Relaxed structures from a DFT study of H2O adsorbed on Mo(110) precovered with 8.0 O per nm²

They can include metastable forms and reference structures, such as a clean host or a free molecule. Learned potentials proposed many of the starting structures, and made any amorphous part.

A slab (H2Mo64O10), relaxed in rev-vdW-DF2 with the first 32 atoms held:
76
Lattice="10.9074 0 0 -3.6358 10.2836 0 0 0 22.5" pbc="T T F"
Mo 0 0 6
Mo 2.727 0 6
Mo 5.454 0 6
Mo 8.181 0 6
Mo -0.909 2.571 6
Mo 1.818 2.571 6
Mo 4.545 2.571 6
Mo 7.272 2.571 6
Mo -1.818 5.142 6
Mo 0.909 5.142 6
Mo 3.636 5.142 6
Mo 6.363 5.142 6
Mo -2.727 7.713 6
Mo 0 7.713 6
Mo 2.727 7.713 6
Mo 5.454 7.713 6
Mo 0.909 1.285 8.226
Mo 3.636 1.285 8.226
Mo 6.363 1.285 8.226
Mo 9.089 1.285 8.226
Mo 0 3.856 8.226
Mo 2.727 3.856 8.226
Mo 5.454 3.856 8.226
Mo 8.181 3.856 8.226
Mo -0.909 6.427 8.226
Mo 1.818 6.427 8.226
Mo 4.545 6.427 8.226
Mo 7.272 6.427 8.226
Mo -1.818 8.998 8.226
Mo 0.909 8.998 8.226
Mo 3.636 8.998 8.226
Mo 6.363 8.998 8.226
Mo 0.011 0.001 10.428
Mo 2.701 0.013 10.396
Mo -0.01 7.734 10.442
Mo 1.807 10.276 10.428
Mo 4.556 10.276 10.433
Mo 1.816 2.549 10.469
Mo 4.53 2.567 10.517
Mo 7.245 2.569 10.495
Mo 9.993 2.576 10.51
Mo 0.912 5.148 10.456
Mo 3.626 5.123 10.497
Mo 6.334 5.14 10.45
Mo 9.079 5.165 10.5
Mo 2.74 7.702 10.507
Mo 5.465 7.722 10.483
Mo 8.173 7.727 10.48
Mo 0.801 9.061 12.558
Mo 1.01 1.258 12.679
Mo 3.723 1.286 12.666
Mo 6.48 1.269 12.662
Mo 9.211 1.262 12.705
Mo -0.002 3.89 12.674
Mo 2.596 3.933 12.749
Mo 7.998 3.953 12.698
Mo -0.899 6.394 12.693
Mo 4.605 6.386 12.66
Mo 7.218 6.408 12.683
Mo 1.714 6.497 12.706
Mo -1.835 9.01 12.65
Mo 3.545 9.061 12.693
Mo 6.251 9.075 12.675
Mo 5.498 3.929 12.851
O -0.328 2.249 13.841
O -1.372 4.786 13.85
O -2.426 7.45 13.814
O 4.95 8.085 13.84
O 2.099 8.179 13.825
O 5.111 2.168 13.873
O 7.849 2.227 13.857
O 2.387 2.258 13.862
O 3.107 5.551 13.892
O 5.229 4.423 15.067
H 4.365 4.895 15.149
H 5.099 3.518 15.428

A slab (H2Mo64O10), relaxed in rev-vdW-DF2 with the first 32 atoms held:
76
Lattice="10.9074 0 0 -3.6358 10.2836 0 0 0 22.5" pbc="T T F"
Mo 0 0 6
Mo 2.727 0 6
Mo 5.454 0 6
Mo 8.181 0 6
Mo -0.909 2.571 6
Mo 1.818 2.571 6
Mo 4.545 2.571 6
Mo 7.272 2.571 6
Mo -1.818 5.142 6
Mo 0.909 5.142 6
Mo 3.636 5.142 6
Mo 6.363 5.142 6
Mo -2.727 7.713 6
Mo 0 7.713 6
Mo 2.727 7.713 6
Mo 5.454 7.713 6
Mo 0.909 1.285 8.226
Mo 3.636 1.285 8.226
Mo 6.363 1.285 8.226
Mo 9.089 1.285 8.226
Mo 0 3.856 8.226
Mo 2.727 3.856 8.226
Mo 5.454 3.856 8.226
Mo 8.181 3.856 8.226
Mo -0.909 6.427 8.226
Mo 1.818 6.427 8.226
Mo 4.545 6.427 8.226
Mo 7.272 6.427 8.226
Mo -1.818 8.998 8.226
Mo 0.909 8.998 8.226
Mo 3.636 8.998 8.226
Mo 6.363 8.998 8.226
Mo 2.735 0 10.419
Mo 5.443 0.018 10.412
Mo 9.07 5.157 10.425
Mo 2.716 7.73 10.448
Mo -3.628 10.274 10.433
Mo 4.531 10.275 10.447
Mo 1.805 2.574 10.51
Mo 4.555 2.551 10.481
Mo 7.261 2.568 10.489
Mo 9.986 2.569 10.481
Mo 3.64 5.142 10.461
Mo 6.344 5.131 10.495
Mo 0.898 5.16 10.5
Mo -2.724 7.72 10.494
Mo 0.002 7.734 10.473
Mo 5.449 7.713 10.525
Mo 0.86 8.975 12.616
Mo 3.552 9.048 12.607
Mo 1.023 1.248 12.694
Mo 3.711 1.234 12.676
Mo 6.412 1.256 12.705
Mo 9.206 1.284 12.655
Mo -0.157 3.941 12.701
Mo 2.734 3.873 12.672
Mo 8.182 3.889 12.658
Mo 7.328 6.344 12.697
Mo -0.978 6.377 12.672
Mo 1.819 6.385 12.693
Mo 4.441 6.483 12.711
Mo -1.933 9.062 12.685
Mo 6.287 9.05 12.706
Mo 5.305 3.906 12.817
O -0.333 2.221 13.849
O 2.39 2.224 13.842
O 7.852 2.314 13.838
O 0.292 7.42 13.812
O 4.866 8.14 13.835
O 5.072 2.23 13.895
O 1.363 4.772 13.853
O 5.832 5.513 13.881
O 7.695 8.068 13.852
O 6.723 0.089 14.802
H 7.368 0.731 15.18
H 5.88 0.214 15.283

A slab (H2Mo64O10), relaxed in rev-vdW-DF2 with the first 32 atoms held:
76
Lattice="10.9074 0 0 -3.6358 10.2836 0 0 0 22.5" pbc="T T F"
Mo 0 0 6
Mo 2.727 0 6
Mo 5.454 0 6
Mo 8.181 0 6
Mo -0.909 2.571 6
Mo 1.818 2.571 6
Mo 4.545 2.571 6
Mo 7.272 2.571 6
Mo -1.818 5.142 6
Mo 0.909 5.142 6
Mo 3.636 5.142 6
Mo 6.363 5.142 6
Mo -2.727 7.713 6
Mo 0 7.713 6
Mo 2.727 7.713 6
Mo 5.454 7.713 6
Mo 0.909 1.285 8.226
Mo 3.636 1.285 8.226
Mo 6.363 1.285 8.226
Mo 9.089 1.285 8.226
Mo 0 3.856 8.226
Mo 2.727 3.856 8.226
Mo 5.454 3.856 8.226
Mo 8.181 3.856 8.226
Mo -0.909 6.427 8.226
Mo 1.818 6.427 8.226
Mo 4.545 6.427 8.226
Mo 7.272 6.427 8.226
Mo -1.818 8.998 8.226
Mo 0.909 8.998 8.226
Mo 3.636 8.998 8.226
Mo 6.363 8.998 8.226
Mo 2.708 0.016 10.395
Mo 6.339 5.151 10.429
Mo -3.625 10.28 10.427
Mo 1.809 10.276 10.43
Mo 4.56 10.276 10.435
Mo 1.819 2.553 10.475
Mo 4.528 2.566 10.493
Mo 7.254 2.563 10.485
Mo 9.988 2.574 10.508
Mo 3.61 5.141 10.501
Mo 0.912 5.151 10.475
Mo 9.075 5.155 10.494
Mo -2.72 7.725 10.482
Mo -0.005 7.724 10.457
Mo 2.738 7.712 10.509
Mo 5.46 7.72 10.492
Mo -1.844 9.011 12.644
Mo 0.813 9.072 12.553
Mo 0.999 1.24 12.675
Mo 9.207 1.249 12.697
Mo 3.721 1.281 12.674
Mo 6.477 1.271 12.668
Mo -0.008 3.876 12.657
Mo 5.456 3.891 12.671
Mo 8.02 3.938 12.698
Mo 4.596 6.346 12.702
Mo -0.914 6.434 12.733
Mo 7.21 6.382 12.671
Mo 1.704 6.46 12.748
Mo 3.556 9.051 12.688
Mo 6.25 9.059 12.69
Mo 2.582 3.909 12.813
O -0.326 2.232 13.839
O 7.846 2.225 13.847
O 5.105 2.297 13.824
O -2.471 7.461 13.827
O 2.113 8.215 13.846
O 2.369 2.231 13.875
O -1.382 4.757 13.853
O 3.128 5.512 13.901
O 4.955 8.072 13.851
O 0.402 6.511 14.788
H 0.876 7.239 15.245
H 0.252 5.749 15.384

A slab (H2Mo64O10), relaxed in rev-vdW-DF2 with the first 32 atoms held:
76
Lattice="10.9074 0 0 -3.6358 10.2836 0 0 0 22.5" pbc="T T F"
Mo 0 0 6
Mo 2.727 0 6
Mo 5.454 0 6
Mo 8.181 0 6
Mo -0.909 2.571 6
Mo 1.818 2.571 6
Mo 4.545 2.571 6
Mo 7.272 2.571 6
Mo -1.818 5.142 6
Mo 0.909 5.142 6
Mo 3.636 5.142 6
Mo 6.363 5.142 6
Mo -2.727 7.713 6
Mo 0 7.713 6
Mo 2.727 7.713 6
Mo 5.454 7.713 6
Mo 0.909 1.285 8.226
Mo 3.636 1.285 8.226
Mo 6.363 1.285 8.226
Mo 9.089 1.285 8.226
Mo 0 3.856 8.226
Mo 2.727 3.856 8.226
Mo 5.454 3.856 8.226
Mo 8.181 3.856 8.226
Mo -0.909 6.427 8.226
Mo 1.818 6.427 8.226
Mo 4.545 6.427 8.226
Mo 7.272 6.427 8.226
Mo -1.818 8.998 8.226
Mo 0.909 8.998 8.226
Mo 3.636 8.998 8.226
Mo 6.363 8.998 8.226
Mo 5.455 0.005 10.43
Mo 4.537 2.583 10.405
Mo 3.654 5.132 10.438
Mo -2.728 7.732 10.419
Mo 2.737 7.706 10.438
Mo 0.003 0.025 10.494
Mo 2.731 0.016 10.494
Mo 1.833 2.569 10.475
Mo 7.235 2.58 10.451
Mo 9.991 2.57 10.461
Mo 0.91 5.146 10.517
Mo 6.346 5.144 10.473
Mo 9.071 5.15 10.496
Mo 0.004 7.723 10.489
Mo 5.456 7.705 10.488
Mo 4.557 10.276 10.512
Mo 6.264 1.336 12.568
Mo 2.769 3.761 12.642
Mo 3.655 1.174 12.66
Mo 8.97 1.368 12.713
Mo -0.032 3.834 12.687
Mo 8.223 3.862 12.665
Mo 1.889 6.322 12.697
Mo -1.037 6.516 12.705
Mo 4.492 6.466 12.687
Mo 7.278 6.54 12.657
Mo 0.967 8.872 12.681
Mo -1.833 8.966 12.665
Mo 3.564 9.033 12.682
Mo 6.477 8.986 12.695
Mo 0.799 1.387 12.818
Mo 5.377 3.811 12.755
O 7.548 0.421 13.824
O 1.428 4.682 13.84
O 6.085 5.479 13.816
O 4.942 8.087 13.828
O -0.468 9.828 13.832
O 10.35 0.38 13.885
O 2.345 2.149 13.886
O -1.378 4.812 13.867
O 0.514 7.27 13.857
O 5.042 3.423 15.02
H 4.177 3.062 15.302
H 5.178 4.287 15.46

A slab (H2Mo64O10), relaxed in rev-vdW-DF2 with the first 32 atoms held:
76
Lattice="10.9074 0 0 -3.6358 10.2836 0 0 0 22.5" pbc="T T F"
Mo 0 0 6
Mo 2.727 0 6
Mo 5.454 0 6
Mo 8.181 0 6
Mo -0.909 2.571 6
Mo 1.818 2.571 6
Mo 4.545 2.571 6
Mo 7.272 2.571 6
Mo -1.818 5.142 6
Mo 0.909 5.142 6
Mo 3.636 5.142 6
Mo 6.363 5.142 6
Mo -2.727 7.713 6
Mo 0 7.713 6
Mo 2.727 7.713 6
Mo 5.454 7.713 6
Mo 0.909 1.285 8.226
Mo 3.636 1.285 8.226
Mo 6.363 1.285 8.226
Mo 9.089 1.285 8.226
Mo 0 3.856 8.226
Mo 2.727 3.856 8.226
Mo 5.454 3.856 8.226
Mo 8.181 3.856 8.226
Mo -0.909 6.427 8.226
Mo 1.818 6.427 8.226
Mo 4.545 6.427 8.226
Mo 7.272 6.427 8.226
Mo -1.818 8.998 8.226
Mo 0.909 8.998 8.226
Mo 3.636 8.998 8.226
Mo 6.363 8.998 8.226
Mo 8.152 0.006 10.422
Mo -1.797 5.133 10.434
Mo 0.89 5.147 10.407
Mo 3.63 5.137 10.43
Mo 6.371 5.134 10.431
Mo 2.729 0.003 10.462
Mo 10.893 0.02 10.497
Mo -0.915 2.586 10.48
Mo 1.796 2.597 10.453
Mo 4.554 2.564 10.515
Mo 7.277 2.571 10.487
Mo 0.007 7.697 10.475
Mo 2.71 7.706 10.494
Mo 5.44 7.709 10.487
Mo 8.171 7.712 10.51
Mo 1.794 10.274 10.497
Mo 2.629 3.932 12.568
Mo -0.824 6.421 12.639
Mo 6.409 1.21 12.703
Mo 9.019 1.234 12.671
Mo 0.897 1.271 12.69
Mo 3.526 1.365 12.707
Mo 5.376 3.918 12.697
Mo 8.077 3.912 12.652
Mo 1.912 6.45 12.66
Mo 4.667 6.416 12.675
Mo 7.388 6.393 12.697
Mo -1.806 9.039 12.671
Mo 3.643 9.038 12.666
Mo 6.209 9.09 12.695
Mo 0.034 3.905 12.759
Mo 0.766 9.071 12.829
O -0.641 2.24 13.832
O 6.79 2.942 13.841
O 3.922 3.037 13.829
O -2.143 7.376 13.833
O 6.035 7.38 13.848
O 3.295 7.451 13.826
O -3.171 9.937 13.849
O 4.92 0.398 13.891
O 0.553 7.354 13.888
O 0.078 4.485 15.005
H 0.03 5.408 15.323
H -0.51 3.922 15.546
